Relaxed surfaces of TlNd5Se4 (I4/m)

Miller indices refer to the conventional cell with roughly a = 9.6 Å, c = 6.1 Å. A slab's termination, or an adsorbate's site, needn't be the most stable one. Unless it was free, the lattice is the bulk crystal's, which may come from another functional.

A (130) slab with N added as an adsorbate (1 N, 15 Nd, 12 Se and 3 Tl atoms), relaxed in RPBE with the first 20 atoms held:
31
Lattice="6.1304 0 0 3.0652 15.344 0 0 0 21.7803" pbc="T T F"
Tl 6.131 9.214 6.268
Se 3.065 0.056 6.401
Se 6.13 3.052 6.484
Se 3.065 6.076 6.547
Se 3.065 12.294 6.47
Nd 3.065 15.324 6.638
Nd 3.065 9.189 6.691
Nd 3.065 3.063 6.838
Nd 6.131 6.069 6.802
Nd 6.131 12.371 6.758
Tl 0 0 9.64
Nd 3.065 0 9.64
Nd 3.066 6.141 9.633
Se 3.065 9.194 9.597
Nd 6.13 9.203 9.647
Nd 3.066 12.227 9.614
Se 6.131 12.255 9.608
Se 3.065 3.089 9.672
Nd 6.13 3.117 9.666
Se 6.131 6.15 9.683
N 3.451 5.833 11.965
Nd 6.099 12.321 12.432
Nd 2.96 3.625 12.512
Nd 3.039 9.277 12.488
Nd 6.092 0.03 12.645
Nd 5.611 6.263 12.588
Se 6.081 9.293 12.711
Se 3.024 0.042 12.819
Se 6.019 3.192 12.785
Se 3.027 12.301 12.8
Tl 2.686 6.473 14.396

A (130) slab (15 Nd, 12 Se and 3 Tl atoms), relaxed in RPBE with the first 20 atoms held:
30
Lattice="6.1304 0 0 3.0652 15.344 0 0 0 21.7803" pbc="T T F"
Tl 6.131 9.214 6.268
Se 3.065 0.056 6.401
Se 6.13 3.052 6.484
Se 3.065 6.076 6.547
Se 3.065 12.294 6.47
Nd 3.065 15.324 6.638
Nd 3.065 9.189 6.691
Nd 3.065 3.063 6.838
Nd 6.131 6.069 6.802
Nd 6.131 12.371 6.758
Tl 0 0 9.64
Nd 3.065 0 9.64
Nd 3.066 6.141 9.633
Se 3.065 9.194 9.597
Nd 6.13 9.203 9.647
Nd 3.066 12.227 9.614
Se 6.131 12.255 9.608
Se 3.065 3.089 9.672
Nd 6.13 3.117 9.666
Se 6.131 6.15 9.683
Nd 6.13 12.276 12.439
Nd 3.067 2.974 12.518
Nd 3.069 9.283 12.477
Nd 6.131 0.017 12.643
Nd 6.13 6.156 12.591
Se 6.132 9.264 12.735
Se 6.131 3.048 12.818
Se 3.065 12.291 12.803
Se 6.132 15.288 12.882
Tl 3.065 6.133 13

A (001) slab with N added as an adsorbate (1 N, 15 Nd, 12 Se and 3 Tl atoms), relaxed in RPBE with the first 20 atoms held:
31
Lattice="9.7044 0 0 0 9.7044 0 0 0 21.6504" pbc="T T F"
Tl 0 0 6.26
Se 5.841 1.952 6.403
Se 1.952 3.863 6.403
Se 7.752 5.841 6.403
Se 3.863 7.752 6.403
Nd 4.852 4.852 6.581
Nd 2.977 0.982 6.7
Nd 8.723 2.977 6.7
Nd 0.982 6.727 6.7
Nd 6.727 8.723 6.7
Nd 0 0 9.575
Se 2.91 0.979 9.575
Nd 5.822 1.892 9.575
Se 8.726 2.91 9.575
Nd 1.892 3.882 9.575
Tl 4.852 4.852 9.575
Nd 7.812 5.822 9.575
Se 0.979 6.795 9.575
Nd 3.882 7.812 9.575
Se 6.795 8.726 9.575
Nd 2.956 1.087 12.44
Nd 0.948 6.673 12.434
Nd 8.741 2.891 12.45
Nd 6.62 8.544 12.572
Nd 4.905 5.004 12.692
Se 7.899 5.699 12.664
Se 5.877 1.909 12.755
Se 1.961 3.88 12.769
Se 3.636 7.89 12.79
Tl 0.035 9.643 12.873
N 5.208 7.069 13.631

A (001) slab with N added as an adsorbate (1 N, 15 Nd, 12 Se and 3 Tl atoms), relaxed in RPBE with the first 20 atoms held:
31
Lattice="9.7044 0 0 0 9.7044 0 0 0 21.6504" pbc="T T F"
Tl 0 0 6.26
Se 5.841 1.952 6.403
Se 1.952 3.863 6.403
Se 7.752 5.841 6.403
Se 3.863 7.752 6.403
Nd 4.852 4.852 6.581
Nd 2.977 0.982 6.7
Nd 8.723 2.977 6.7
Nd 0.982 6.727 6.7
Nd 6.727 8.723 6.7
Nd 0 0 9.575
Se 2.91 0.979 9.575
Nd 5.822 1.892 9.575
Se 8.726 2.91 9.575
Nd 1.892 3.882 9.575
Tl 4.852 4.852 9.575
Nd 7.812 5.822 9.575
Se 0.979 6.795 9.575
Nd 3.882 7.812 9.575
Se 6.795 8.726 9.575
Nd 8.681 3.019 12.441
Nd 6.761 8.619 12.439
Se 6.013 1.771 12.519
Se 1.725 4.007 12.514
Nd 1.008 6.814 12.472
Se 7.795 5.836 12.76
Se 3.877 7.794 12.771
Tl 0.046 0.079 12.901
Nd 4.739 4.672 13.019
Nd 3.172 1.52 13.469
N 3.999 3.211 14.43

A (001) slab with N added as an adsorbate (1 N, 15 Nd, 12 Se and 3 Tl atoms), relaxed in RPBE with the first 20 atoms held:
31
Lattice="9.7044 0 0 0 9.7044 0 0 0 21.6504" pbc="T T F"
Tl 0 0 6.26
Se 5.841 1.952 6.403
Se 1.952 3.863 6.403
Se 7.752 5.841 6.403
Se 3.863 7.752 6.403
Nd 4.852 4.852 6.581
Nd 2.977 0.982 6.7
Nd 8.723 2.977 6.7
Nd 0.982 6.727 6.7
Nd 6.727 8.723 6.7
Nd 0 0 9.575
Se 2.91 0.979 9.575
Nd 5.822 1.892 9.575
Se 8.726 2.91 9.575
Nd 1.892 3.882 9.575
Tl 4.852 4.852 9.575
Nd 7.812 5.822 9.575
Se 0.979 6.795 9.575
Nd 3.882 7.812 9.575
Se 6.795 8.726 9.575
N 0.013 0.003 12.024
Nd 2.488 0.816 12.429
Nd 8.894 2.478 12.428
Nd 0.817 7.225 12.431
Nd 7.22 8.884 12.429
Nd 4.847 4.856 12.557
Se 5.858 1.926 12.654
Se 1.93 3.848 12.659
Se 7.777 5.851 12.657
Se 3.849 7.776 12.662
Tl 9.695 9.702 14.619

A (001) slab (15 Nd, 12 Se and 3 Tl atoms), relaxed in RPBE with the first 20 atoms held:
30
Lattice="9.7044 0 0 0 9.7044 0 0 0 21.6504" pbc="T T F"
Tl 0 0 6.26
Se 5.841 1.952 6.403
Se 1.952 3.863 6.403
Se 7.752 5.841 6.403
Se 3.863 7.752 6.403
Nd 4.852 4.852 6.581
Nd 2.977 0.982 6.7
Nd 8.723 2.977 6.7
Nd 0.982 6.727 6.7
Nd 6.727 8.723 6.7
Nd 0 0 9.575
Se 2.91 0.979 9.575
Nd 5.822 1.892 9.575
Se 8.726 2.91 9.575
Nd 1.892 3.882 9.575
Tl 4.852 4.852 9.575
Nd 7.812 5.822 9.575
Se 0.979 6.795 9.575
Nd 3.882 7.812 9.575
Se 6.795 8.726 9.575
Nd 2.976 0.98 12.445
Nd 8.724 2.976 12.445
Nd 0.98 6.729 12.445
Nd 6.729 8.724 12.445
Nd 4.852 4.852 12.57
Se 5.839 1.951 12.749
Se 1.951 3.865 12.749
Se 7.753 5.839 12.749
Se 3.865 7.753 12.749
Tl 0 0 12.887
